Relaxed crystal structures

Nb6C5 (C2/m), relaxed in PBE:
{"group": "C2/m", "cell": {"a": 5.494, "b": 9.504, "c": 5.484, "beta": 109.66}, "sites": [["Nb", "4i", 0.2358, 0, 0.7643], ["Nb", "8j", 0.2404, 0.1765, 0.2463], ["C", "2a", 0, 0, 0], ["C", "4g", 0, 0.3336, 0], ["C", "4h", 0, 0.1648, 0.5]]}

V2AlC (P63/mmc), relaxed in PBE:
{"group": "P6_3/mmc", "cell": {"a": 2.906, "c": 13.132}, "sites": [["V", "4f", "1/3", "2/3", 0.0852], ["Al", "2d", "1/3", "2/3", 0.75], ["C", "2a", 0, 0, 0]]}

Cr3C (Pnma), relaxed in PBE:
{"group": "Pnma", "cell": {"a": 5.186, "b": 6.654, "c": 4.514}, "sites": [["Cr", "4c", 0.0297, 0.25, 0.8417], ["Cr", "8d", 0.1766, 0.0599, 0.3418], ["C", "4c", 0.8731, 0.25, 0.4326]]}

Y2Cr2C3 (C2/m), relaxed in PBE:
{"group": "C2/m", "cell": {"a": 10.412, "b": 3.388, "c": 5.56, "beta": 105.84}, "sites": [["Y", "4i", 0.3944, 0, 0.6831], ["Cr", "4i", 0.157, 0, 0.891], ["C", "2a", 0, 0, 0], ["C", "4i", 0.2868, 0, 0.2276]]}

Cr2MnC (Pnma), relaxed in PBE:
{"group": "Pnma", "cell": {"a": 5.06, "b": 6.643, "c": 4.552}, "sites": [["Mn", "4c", 0.0317, 0.25, 0.8358], ["Cr", "8d", 0.1816, 0.0648, 0.3464], ["C", "4c", 0.8662, 0.25, 0.4449]]}

CrMn2C (Pnma), relaxed in PBE:
{"group": "Pnma", "cell": {"a": 4.987, "b": 6.786, "c": 4.411}, "sites": [["Cr", "4c", 0.0317, 0.25, 0.8395], ["Mn", "8d", 0.1818, 0.0647, 0.339], ["C", "4c", 0.8835, 0.25, 0.4203]]}

Mn3C (Pnma), relaxed in PBE:
{"group": "Pnma", "cell": {"a": 4.943, "b": 6.694, "c": 4.447}, "sites": [["Mn", "4c", 0.0323, 0.25, 0.8395], ["Mn", "8d", 0.1852, 0.0659, 0.3426], ["C", "4c", 0.8772, 0.25, 0.4365]]}

Cr2FeC (Pnma), relaxed in PBE:
{"group": "Pnma", "cell": {"a": 5.139, "b": 6.559, "c": 4.513}, "sites": [["Fe", "4c", 0.0304, 0.25, 0.8458], ["Cr", "8d", 0.1815, 0.0649, 0.347], ["C", "4c", 0.8677, 0.25, 0.453]]}

Cr2CoC (Pnma), relaxed in PBE:
{"group": "Pnma", "cell": {"a": 5.185, "b": 6.515, "c": 4.473}, "sites": [["Co", "4c", 0.031, 0.25, 0.852], ["Cr", "8d", 0.1821, 0.066, 0.3471], ["C", "4c", 0.8682, 0.25, 0.4602]]}

Cr4MnCoC2 (Pmn21), relaxed in PBE:
{"group": "Pmn2_1", "cell": {"a": 6.562, "b": 5.133, "c": 4.523}, "sites": [["Mn", "2a", 0, 0.7859, 0.844], ["Co", "2a", 0, 0.2786, 0.6552], ["Cr", "4b", 0.8143, 0.9333, 0.3511], ["Cr", "4b", 0.6854, 0.5683, 0.6564], ["C", "2a", 0, 0.6142, 0.4552], ["C", "2a", 0, 0.1209, 0.0507]]}

Cr4MnCoC2 (Pmc21), relaxed in PBE:
{"group": "Pmc2_1", "cell": {"a": 6.561, "b": 4.516, "c": 5.13}, "sites": [["Mn", "2a", 0, 0.5909, 0.031], ["Co", "2b", 0.5, 0.899, 0.9692], ["Cr", "4c", 0.8143, 0.0989, 0.1836], ["Cr", "4c", 0.6841, 0.4054, 0.8212], ["C", "2a", 0, 0.1958, 0.8691], ["C", "2b", 0.5, 0.2889, 0.135]]}

CrMn5C2 (Pmn21), relaxed in PBE:
{"group": "Pmn2_1", "cell": {"a": 6.75, "b": 4.966, "c": 4.444}, "sites": [["Cr", "2a", 0, 0.7828, 0.839], ["Mn", "2a", 0, 0.2828, 0.664], ["Mn", "4b", 0.8143, 0.9335, 0.3383], ["Mn", "4b", 0.6843, 0.5663, 0.6594], ["C", "2a", 0, 0.6282, 0.4261], ["C", "2a", 0, 0.133, 0.0739]]}
